Relaxed structures: Fm-3m LiF(100) on Fd-3m Ge(110)

6 cells of LiF(100) on 2 of Ge(110), with [001] along [1-10]; the film is strained by +0.9% and −4.9% in the plane and +1.8% along its normal. The learned potential PET-MAD placed the film on the substrate, for up to three pairs of terminations. DFT then relaxed up to 6 Å on each side of the interface, with the rest of the substrate held and the rest of the film rigid, and the same atoms of each slab alone.

The interface (54 F, 44 Ge, 4 H and 54 Li atoms), relaxed in r2SCAN+rVV10:
156
Lattice="4.0008 0 0 0 11.316 0 0 0 53.76" pbc="T T F"
H 0.011 1.942 6.598
H 2.002 5.136 6.595
H 0.011 7.6 6.598
H 2.002 10.794 6.595
Ge 0.004 2.852 7.84
Ge 2.004 4.229 7.84
Ge 0.004 8.509 7.84
Ge 2.004 9.887 7.84
Ge 2.004 0.001 9.812
Ge 0.004 1.418 9.811
Ge 2.004 5.659 9.812
Ge 0.004 7.076 9.811
Ge 0.002 2.829 11.814
Ge 2.003 4.246 11.814
Ge 0.002 8.487 11.814
Ge 2.003 9.904 11.814
Ge 2 0 13.814
Ge 0 1.414 13.814
Ge 2 5.658 13.814
Ge 0 7.073 13.814
Ge 0 2.829 15.815
Ge 2 4.244 15.815
Ge 0 8.487 15.815
Ge 2 9.902 15.815
Ge 2 0 17.815
Ge 0 1.414 17.815
Ge 2 5.658 17.815
Ge 0 7.073 17.815
Ge 0 2.829 19.816
Ge 2 4.244 19.816
Ge 0 8.487 19.816
Ge 2 9.902 19.816
Ge 2 0 21.816
Ge 0 1.414 21.816
Ge 2 5.658 21.816
Ge 0 7.073 21.816
Ge 0.002 2.826 23.822
Ge 2.003 4.25 23.825
Ge 0.003 8.484 23.823
Ge 2.002 9.904 23.819
Ge 3.996 1.435 25.835
Ge 1.995 11.294 25.831
Ge 2.009 5.665 25.872
Ge 0.009 7.077 25.873
Ge 2.018 3.748 27.368
Ge 0.018 8.997 27.376
Ge 0.015 2.511 28.119
Ge 2.016 10.239 28.127
F 2.064 5.532 30.942
F 0.064 7.428 30.938
Li 0.064 1.751 31.042
F 2.062 1.773 31.037
F 0.065 3.663 31.031
Li 0.064 5.541 31.039
Li 2.064 7.417 31.039
F 2.065 9.294 31.046
F 0.063 11.185 31.038
Li 2.064 11.206 31.038
Li 2.064 3.645 31.087
Li 0.064 9.315 31.092
Li 2.064 1.762 33.032
Li 0.064 3.651 33.034
F 2.065 3.662 33.049
F 0.064 5.547 33.025
Li 2.066 5.537 33.039
Li 0.064 7.422 33.036
F 2.065 7.413 33.028
Li 2.065 9.309 33.039
Li 0.065 11.198 33.034
F 0.064 1.769 33.053
F 0.064 9.297 33.052
F 2.064 11.193 33.055
Li 0.064 1.766 35.059
F 2.065 1.769 35.064
F 0.065 3.658 35.06
Li 2.064 3.651 35.063
Li 0.065 5.538 35.062
F 2.065 5.541 35.056
F 0.065 7.421 35.058
Li 2.064 7.424 35.063
Li 0.064 9.311 35.063
F 2.065 9.305 35.061
F 0.065 11.194 35.064
Li 2.064 11.197 35.059
F 0.065 1.767 37.08
Li 2.065 1.767 37.08
Li 0.065 3.653 37.08
F 2.065 3.653 37.08
F 0.065 5.539 37.08
Li 2.065 5.539 37.08
Li 0.065 7.425 37.08
F 2.065 7.425 37.08
F 0.065 9.311 37.08
Li 2.065 9.311 37.08
Li 0.065 11.197 37.08
F 2.065 11.197 37.08
Li 0.065 1.767 39.098
F 2.065 1.767 39.098
F 0.065 3.653 39.098
Li 2.065 3.653 39.098
Li 0.065 5.539 39.098
F 2.065 5.539 39.098
F 0.065 7.425 39.098
Li 2.065 7.425 39.098
Li 0.065 9.311 39.098
F 2.065 9.311 39.098
F 0.065 11.197 39.098
Li 2.065 11.197 39.098
F 0.065 1.767 41.116
Li 2.065 1.767 41.116
Li 0.065 3.653 41.116
F 2.065 3.653 41.116
F 0.065 5.539 41.116
Li 2.065 5.539 41.116
Li 0.065 7.425 41.116
F 2.065 7.425 41.116
F 0.065 9.311 41.116
Li 2.065 9.311 41.116
Li 0.065 11.197 41.116
F 2.065 11.197 41.116
Li 0.065 1.767 43.134
F 2.065 1.767 43.134
F 0.065 3.653 43.134
Li 2.065 3.653 43.134
Li 0.065 5.539 43.134
F 2.065 5.539 43.134
F 0.065 7.425 43.134
Li 2.065 7.425 43.134
Li 0.065 9.311 43.134
F 2.065 9.311 43.134
F 0.065 11.197 43.134
Li 2.065 11.197 43.134
F 0.066 1.767 45.156
Li 2.072 1.766 45.162
Li 0.072 3.652 45.162
F 2.067 3.653 45.156
F 0.066 5.539 45.156
Li 2.072 5.538 45.162
Li 0.072 7.424 45.162
F 2.067 7.425 45.156
F 0.066 9.311 45.156
Li 2.072 9.31 45.162
Li 0.072 11.196 45.162
F 2.067 11.197 45.156
Li 0.068 1.765 47.127
Li 2.069 3.651 47.127
Li 0.068 5.537 47.127
Li 2.069 7.423 47.127
Li 0.068 9.309 47.127
Li 2.069 11.195 47.127
F 2.068 1.767 47.209
F 0.067 3.653 47.209
F 2.068 5.539 47.209
F 0.067 7.425 47.209
F 2.068 9.311 47.209
F 0.067 11.197 47.209

The strained slab of Fm-3m LiF(100) alone (54 F and 54 Li atoms), relaxed in r2SCAN+rVV10:
108
Lattice="4.0008 0 0 0 11.316 0 0 0 30.24" pbc="T T F"
F 2.069 1.771 7.022
F 0.069 3.658 7.023
F 2.069 5.543 7.023
F 0.069 7.429 7.023
F 2.069 9.315 7.024
F 0.069 11.201 7.022
Li 0.07 1.771 7.082
Li 2.07 3.657 7.082
Li 0.07 5.543 7.083
Li 2.07 7.429 7.083
Li 0.07 9.315 7.084
Li 2.07 11.201 7.082
F 0.068 1.772 9.064
Li 2.068 1.771 9.052
Li 0.068 3.658 9.052
F 2.069 3.658 9.064
F 0.069 5.544 9.064
Li 2.069 5.543 9.052
Li 0.069 7.429 9.055
F 2.069 7.43 9.064
F 0.069 9.316 9.064
Li 2.068 9.316 9.05
Li 0.068 11.202 9.053
F 2.069 11.202 9.064
Li 0.067 1.773 11.083
F 2.068 1.772 11.083
F 0.068 3.658 11.083
Li 2.068 3.657 11.083
Li 0.067 5.544 11.084
F 2.068 5.544 11.084
F 0.068 7.43 11.083
Li 2.067 7.43 11.084
Li 0.067 9.317 11.083
F 2.068 9.316 11.083
F 0.068 11.202 11.083
Li 2.068 11.202 11.083
F 0.067 1.773 13.104
Li 2.067 1.773 13.104
Li 0.067 3.659 13.104
F 2.067 3.659 13.104
F 0.067 5.545 13.104
Li 2.067 5.545 13.104
Li 0.067 7.431 13.104
F 2.067 7.431 13.104
F 0.067 9.317 13.104
Li 2.067 9.317 13.104
Li 0.067 11.203 13.104
F 2.067 11.203 13.104
Li 0.067 1.773 15.122
F 2.067 1.773 15.122
F 0.067 3.659 15.122
Li 2.067 3.659 15.122
Li 0.067 5.545 15.122
F 2.067 5.545 15.122
F 0.067 7.431 15.122
Li 2.067 7.431 15.122
Li 0.067 9.317 15.122
F 2.067 9.317 15.122
F 0.067 11.203 15.122
Li 2.067 11.203 15.122
F 0.067 1.773 17.14
Li 2.067 1.773 17.14
Li 0.067 3.659 17.14
F 2.067 3.659 17.14
F 0.067 5.545 17.14
Li 2.067 5.545 17.14
Li 0.067 7.431 17.14
F 2.067 7.431 17.14
F 0.067 9.317 17.14
Li 2.067 9.317 17.14
Li 0.067 11.203 17.14
F 2.067 11.203 17.14
Li 0.067 1.773 19.158
F 2.067 1.773 19.158
F 0.067 3.659 19.158
Li 2.067 3.659 19.158
Li 0.067 5.545 19.158
F 2.067 5.545 19.158
F 0.067 7.431 19.158
Li 2.067 7.431 19.158
Li 0.067 9.317 19.158
F 2.067 9.317 19.158
F 0.067 11.203 19.158
Li 2.067 11.203 19.158
F 0.068 1.773 21.179
Li 2.075 1.772 21.186
Li 0.074 3.658 21.186
F 2.069 3.659 21.179
F 0.068 5.545 21.179
Li 2.075 5.544 21.186
Li 0.074 7.43 21.186
F 2.069 7.431 21.179
F 0.068 9.317 21.179
Li 2.075 9.316 21.186
Li 0.074 11.202 21.186
F 2.069 11.203 21.179
Li 0.07 1.771 23.151
F 2.07 1.774 23.232
F 0.07 3.66 23.232
Li 2.071 3.657 23.151
Li 0.07 5.543 23.151
F 2.07 5.546 23.232
F 0.07 7.432 23.232
Li 2.071 7.429 23.151
Li 0.07 9.315 23.151
F 2.07 9.318 23.232
F 0.07 11.204 23.232
Li 2.071 11.201 23.151
